Relaxed point defects in AgCuCdSiTe4 (I-4)

Each is one defect in a periodic cell, named by the atoms that it adds and removes. Nearby atoms may have rearranged, and its site needn't be the most stable one. Unless it was free, the lattice is the bulk crystal's, which may come from another functional.

Cd in place of one Cu atom (Ag12Cd13Cu11Si12Te48, charge +1), relaxed in r2SCAN:
96
Lattice="-9.3952 -9.3952 -6.0525 9.3952 -9.3952 -6.0525 6.2635 -6.2635 12.1051" pbc="T T T"
Te 1.794 -17.294 -10.664
Cd 0.063 -15.584 -9.166
Te 1.734 -20.288 -7.667
Te -4.647 -13.872 -7.535
Te 1.627 -13.866 -7.525
Ag 3.186 -15.624 -6.104
Cu -6.252 -12.528 -6.061
Cu 0.009 -12.535 -6.05
Cu 6.273 -12.532 -6.062
Ag 3.12 -9.437 -6.049
Te 4.936 -20.411 -4.578
Te -1.335 -14.145 -4.572
Te 4.932 -14.133 -4.571
Te -4.886 -10.908 -4.617
Te 1.342 -10.925 -4.569
Te 7.608 -10.892 -4.607
Te -1.342 -7.889 -4.577
Te 4.889 -7.888 -4.613
Te 1.496 -17.06 -4.428
Cd 9.341 -12.613 -3.123
Si -6.211 -9.381 -3.079
Si 6.216 -9.411 -3.077
Si 6.265 -15.666 -3.027
Si -0.015 -15.609 -2.962
Cd -3.136 -12.529 -3.013
Cd 3.125 -12.538 -3.021
Si -0.003 -9.404 -3.023
Cd -3.126 -6.26 -3.036
Cd 3.118 -6.268 -3.025
Cd 3.218 -18.856 -2.932
Te 7.657 -7.894 -1.609
Te 4.75 -23.266 -1.472
Te 7.786 -14.332 -1.472
Te -1.509 -10.751 -1.469
Te 4.751 -10.729 -1.472
Te -4.746 -8.064 -1.477
Te 1.503 -8.055 -1.476
Te -1.51 -4.482 -1.473
Te -1.493 -17.006 -1.438
Te 4.776 -16.989 -1.438
Te 1.512 -14.295 -1.423
Ag 6.212 -12.575 -0.066
Ag 6.287 -18.793 0.004
Cu 3.137 -15.665 0.017
Cu 9.406 -15.67 0.008
Ag -0.011 -12.514 0.032
Cu -3.124 -9.402 -0.008
Cu 3.124 -9.391 -0.01
Cd 9.392 -9.394 0.003
Ag -0.016 -6.277 -0.009
Ag 6.209 -6.217 0.081
Te 4.465 -20.287 1.441
Te 1.805 -4.779 1.433
Te 1.788 -17.281 1.481
Te 8.057 -17.28 1.481
Te -1.79 -14.044 1.479
Te 4.47 -14.045 1.489
Te 10.736 -14.049 1.487
Te 1.793 -11.006 1.475
Te -1.792 -7.781 1.47
Te 4.458 -7.785 1.486
Te 7.895 -11.13 1.622
Si 3.137 -18.791 3.029
Si 9.407 -18.79 3.026
Cd -0.002 -15.665 3.035
Cd 6.261 -15.673 3.032
Cd 12.542 -15.675 3.04
Si -3.124 -12.535 3.034
Si 3.124 -12.523 3.033
Cd 0 -9.397 3.027
Si 3.124 -6.261 3.041
Si 9.409 -12.583 3.086
Cd 6.182 -9.343 3.132
Te 4.651 -17.462 4.585
Te 10.912 -17.457 4.584
Te 1.62 -13.875 4.578
Te 7.878 -13.902 4.617
Te -1.62 -11.184 4.578
Te 4.617 -11.201 4.622
Te 10.891 -11.189 4.607
Te 1.62 -7.612 4.586
Te 4.655 -4.932 4.585
Ag 3.153 -15.649 6.029
Cu -0.001 -12.527 6.036
Cu 12.527 -12.538 6.047
Cu 6.265 -12.535 6.059
Ag 3.117 -9.39 6.072
Ag 9.394 -9.403 6.085
Cu 6.271 -6.273 6.065
Ag 3.166 -3.181 6.125
Te 1.336 -10.917 7.524
Te 7.598 -10.91 7.527
Te 4.919 -7.889 7.527
Si 6.263 -9.398 9.084
Te 7.776 -8.062 10.636
Ag 6.267 -6.267 12.078

Ag in place of one Cd atom (Ag13Cd11Cu12Si12Te48, charge -1), relaxed in r2SCAN:
96
Lattice="-9.3952 -9.3952 -6.0525 9.3952 -9.3952 -6.0525 6.2635 -6.2635 12.1051" pbc="T T T"
Ag 0.019 -18.772 -12.076
Te 1.771 -17.248 -10.604
Ag 0.004 -15.667 -9.082
Te 1.588 -13.891 -7.565
Te 1.631 -20.126 -7.536
Te -4.634 -13.87 -7.534
Ag 3.113 -15.634 -6.087
Cu -6.256 -12.532 -6.061
Cu 0.005 -12.536 -6.078
Cu 6.273 -12.529 -6.047
Ag 3.133 -9.402 -6.04
Te 4.915 -20.407 -4.583
Te 1.342 -17.168 -4.596
Te -1.347 -14.154 -4.598
Te 4.916 -14.154 -4.592
Te -4.911 -10.917 -4.584
Te 1.329 -10.913 -4.59
Te 7.605 -10.899 -4.576
Te -1.349 -7.881 -4.583
Te 4.925 -7.894 -4.576
Si -6.276 -9.377 -3.065
Cd 3.12 -18.782 -3.029
Si 0 -15.658 -3.039
Si 6.26 -15.652 -3.023
Cd -3.13 -12.539 -3.04
Cd 3.129 -12.527 -3.036
Cd 9.392 -12.51 -3.024
Si 0.003 -9.394 -3.03
Si 6.282 -9.382 -2.993
Cd -3.153 -6.266 -3.028
Cd 3.15 -6.264 -3.029
Te 4.753 -23.265 -1.462
Te -1.51 -17.006 -1.482
Te 4.762 -17.01 -1.469
Te 1.51 -14.318 -1.479
Te 7.783 -14.318 -1.47
Te 4.742 -10.751 -1.48
Te -1.509 -10.742 -1.476
Te -4.766 -8.056 -1.479
Te 1.507 -8.044 -1.475
Te 7.803 -8.031 -1.516
Te -1.514 -4.478 -1.479
Cu 3.135 -21.911 0.013
Ag 6.236 -18.806 0.038
Cu -3.122 -15.665 0
Cu 3.138 -15.664 -0.007
Cu 9.406 -15.663 0.009
Ag 0 -12.53 -0.001
Ag 6.262 -12.527 -0.007
Cu -3.137 -9.394 -0.015
Cu 3.13 -9.396 -0.011
Cu 9.384 -9.384 -0.029
Ag -0.01 -6.263 0.004
Ag 6.274 -6.292 -0.036
Te 4.491 -20.336 1.509
Te 1.775 -17.267 1.47
Te 8.058 -17.284 1.475
Te -1.791 -14.035 1.479
Te 4.48 -14.041 1.468
Te 10.742 -14.03 1.476
Te 1.785 -11.012 1.472
Te 8.054 -11.009 1.455
Te -1.796 -7.776 1.472
Te 4.474 -7.77 1.46
Te 1.785 -4.749 1.472
Si 3.142 -18.809 2.989
Cd -0.001 -15.662 3.034
Cd 6.265 -15.677 3.028
Cd 12.526 -15.655 3.045
Si -3.139 -12.522 3.036
Si 3.13 -12.533 3.023
Si 9.386 -12.518 3.026
Cd -0.016 -9.405 3.036
Cd 6.262 -9.397 3.012
Si 3.131 -6.267 3.024
Si 9.376 -18.8 3.065
Te 4.631 -17.455 4.567
Te 10.916 -17.442 4.586
Te 1.619 -13.864 4.583
Te 7.887 -13.877 4.582
Te -1.631 -11.184 4.594
Te 4.637 -11.178 4.574
Te 10.907 -11.189 4.581
Te 1.619 -7.611 4.579
Te 4.641 -4.928 4.585
Ag 3.132 -15.665 6.042
Cu 6.26 -12.527 6.04
Ag 9.395 -9.396 6.05
Ag 3.126 -3.126 6.042
Cu -0.004 -12.54 6.06
Ag 3.12 -9.4 6.066
Te 1.331 -10.9 7.533
Te 7.606 -10.91 7.519
Te 4.919 -7.884 7.527
Si 6.269 -9.396 9.081
Te 7.765 -8.05 10.644

One Cu vacancy (Ag12Cd12Cu11Si12Te48, charge -1), relaxed in r2SCAN:
95
Lattice="-9.3952 -9.3952 -6.0525 9.3952 -9.3952 -6.0525 6.2635 -6.2635 12.1051" pbc="T T T"
Te 1.791 -17.278 -10.628
Cd -0.054 -15.741 -9.007
Te 1.563 -19.975 -7.482
Te -4.632 -13.888 -7.516
Te 1.622 -13.906 -7.509
Ag -3.066 -15.707 -6.124
Ag 3.065 -15.737 -5.95
Cu 0.004 -12.543 -6.048
Cu 6.261 -12.537 -6.034
Ag 3.116 -9.419 -6.048
Ag 9.381 -9.397 -6.03
Te 4.878 -20.409 -4.591
Te 1.173 -17.21 -4.614
Te 4.898 -14.167 -4.583
Te -1.356 -14.147 -4.564
Te -4.9 -10.907 -4.592
Te 1.33 -10.913 -4.565
Te 7.581 -10.902 -4.563
Te -1.349 -7.873 -4.577
Te 4.887 -7.877 -4.6
Cd 3.038 -18.736 -3.091
Si 0.029 -15.648 -3.017
Si 6.257 -15.648 -3.006
Cd -3.14 -12.537 -3.016
Cd 3.136 -12.525 -3.006
Cd 9.432 -12.448 -2.953
Si -6.27 -9.426 -3.024
Si -0.009 -9.389 -3.016
Si 6.247 -9.352 -3.018
Cd -3.15 -6.267 -3.011
Cd 3.122 -6.261 -3.027
Te 4.746 -23.271 -1.466
Te -1.52 -16.986 -1.479
Te 4.732 -17.02 -1.488
Te 7.759 -14.293 -1.455
Te -1.521 -10.73 -1.461
Te 4.754 -10.742 -1.471
Te -4.775 -8.042 -1.473
Te 1.503 -8.045 -1.461
Te -1.517 -4.475 -1.469
Te 1.511 -14.296 -1.442
Te 7.805 -8.199 -1.424
Ag 12.427 -12.463 -0.072
Ag 6.24 -18.793 0.004
Cu 3.144 -15.663 0.003
Cu 9.398 -15.648 -0.003
Ag -0.012 -12.515 0.019
Cu -3.155 -9.389 0
Cu 3.138 -9.392 0
Ag -0.01 -6.257 0.02
Cu 3.139 -3.143 0.004
Ag 6.312 -12.457 0.088
Te 8.195 -10.97 1.429
Te 4.482 -20.326 1.492
Te 1.785 -17.282 1.472
Te 8.047 -17.282 1.463
Te -1.807 -14.032 1.477
Te 4.484 -14.021 1.463
Te 10.732 -14.031 1.487
Te 1.783 -11.004 1.481
Te -1.805 -7.771 1.48
Te 4.492 -7.762 1.464
Te 1.767 -4.733 1.496
Si 3.129 -18.803 3.026
Si 9.37 -18.803 3.038
Cd -0.012 -15.658 3.026
Cd 6.257 -15.663 3.019
Cd 12.5 -15.661 3.033
Si -3.164 -12.513 3.021
Si 3.137 -12.519 3.028
Si 9.348 -12.526 3.03
Cd -0.015 -9.393 3.034
Cd 6.337 -9.441 2.957
Si 3.134 -6.262 3.02
Te 4.647 -17.458 4.575
Te 10.894 -17.467 4.589
Te 1.623 -13.867 4.576
Te 7.868 -13.896 4.594
Te -1.64 -11.185 4.58
Te 4.65 -11.161 4.564
Te 10.89 -11.189 4.573
Te 1.617 -7.604 4.577
Te 4.602 -4.903 4.602
Ag 3.143 -15.655 6.04
Cu -0.008 -12.529 6.043
Cu 6.256 -12.518 6.041
Cu 12.518 -12.522 6.044
Ag 9.384 -9.387 6.036
Cu 6.254 -6.254 6.038
Ag 3.119 -9.397 6.055
Te 1.33 -10.905 7.524
Te 7.599 -10.898 7.523
Te 4.91 -7.875 7.527
Si 6.255 -9.389 9.083
Te 7.768 -8.053 10.645

One Ag vacancy (Ag11Cd12Cu12Si12Te48, charge -1), relaxed in r2SCAN:
95
Lattice="-9.3952 -9.3952 -6.0525 9.3952 -9.3952 -6.0525 6.2635 -6.2635 12.1051" pbc="T T T"
Te 1.685 -17.468 -10.761
Cd 0.062 -15.743 -9.174
Te 1.611 -13.897 -7.562
Te 1.637 -20.136 -7.541
Te -4.66 -13.845 -7.527
Cu 0 -18.78 -6.083
Cu -6.316 -12.461 -6.124
Cu 0.006 -12.54 -6.073
Ag 3.151 -15.635 -6.049
Cu 6.347 -12.466 -5.997
Te 7.716 -10.719 -4.712
Te 4.917 -20.413 -4.574
Te 1.352 -17.165 -4.592
Te -1.345 -14.15 -4.585
Te 4.955 -14.118 -4.585
Te -4.919 -10.913 -4.585
Te 1.348 -10.913 -4.592
Te -1.342 -7.885 -4.59
Te 4.923 -7.877 -4.582
Cd 9.346 -12.439 -3.115
Si -6.281 -9.364 -3.064
Si 6.289 -9.426 -3.068
Cd 3.136 -18.79 -3.028
Si 0.006 -15.661 -3.029
Si 6.275 -15.64 -3.017
Cd -3.14 -12.528 -3.028
Cd 3.141 -12.529 -3.027
Si 0.002 -9.399 -3.033
Cd -3.131 -6.254 -3.025
Cd 3.142 -6.267 -3.034
Te -1.499 -17.012 -1.471
Te 4.765 -16.998 -1.467
Te 1.515 -14.315 -1.471
Te 7.809 -14.288 -1.494
Te -1.506 -10.741 -1.472
Te 4.766 -10.745 -1.485
Te 1.506 -8.052 -1.476
Te -4.759 -8.044 -1.486
Te 7.76 -8.041 -1.496
Te -1.511 -4.475 -1.48
Te 4.946 -23.366 -1.343
Ag 0.022 -18.802 0
Ag 6.266 -18.795 0.011
Cu 3.137 -15.668 0.011
Cu 9.416 -15.645 0.004
Ag -0.005 -12.531 0.014
Ag 6.27 -12.532 -0.003
Cu -3.139 -9.393 -0.011
Cu 3.138 -9.398 -0.015
Ag 0.003 -6.254 0.006
Ag 6.252 -6.255 -0.02
Te 4.471 -20.32 1.46
Te 1.766 -17.259 1.502
Te 8.064 -17.273 1.47
Te 10.78 -14.055 1.507
Te -1.787 -14.032 1.491
Te 4.476 -14.033 1.476
Te 1.794 -11.01 1.471
Te 8.068 -11.013 1.465
Te -1.793 -7.77 1.472
Te 4.475 -7.772 1.467
Te 1.796 -4.726 1.459
Si 3.133 -18.798 3.012
Si 9.408 -18.789 3.036
Cd 6.27 -15.66 3.026
Si 3.118 -12.533 3.04
Si 9.417 -12.526 3.024
Cd -0.005 -9.394 3.036
Cd 6.263 -9.399 3.021
Si 3.129 -6.247 3.018
Cd -0.084 -15.717 3.119
Cd 12.621 -15.608 3.123
Si -3.162 -12.543 3.063
Te 10.932 -17.461 4.59
Te 4.641 -17.45 4.573
Te 1.593 -13.859 4.595
Te 7.896 -13.866 4.579
Te -1.617 -11.18 4.579
Te 4.637 -11.179 4.58
Te 10.938 -11.205 4.587
Te 1.63 -7.604 4.578
Te 4.651 -4.932 4.589
Ag 3.125 -15.652 6.039
Ag 9.408 -15.668 6.044
Cu 12.594 -12.597 5.99
Cu 6.266 -12.521 6.046
Ag 3.13 -3.131 6.049
Cu -0.085 -12.582 6.117
Ag 3.118 -9.403 6.075
Cu 6.276 -6.278 6.071
Te 1.312 -10.928 7.517
Te 7.614 -10.9 7.53
Te 4.915 -7.897 7.539
Si 6.299 -9.374 9.113
Te 7.589 -7.954 10.759
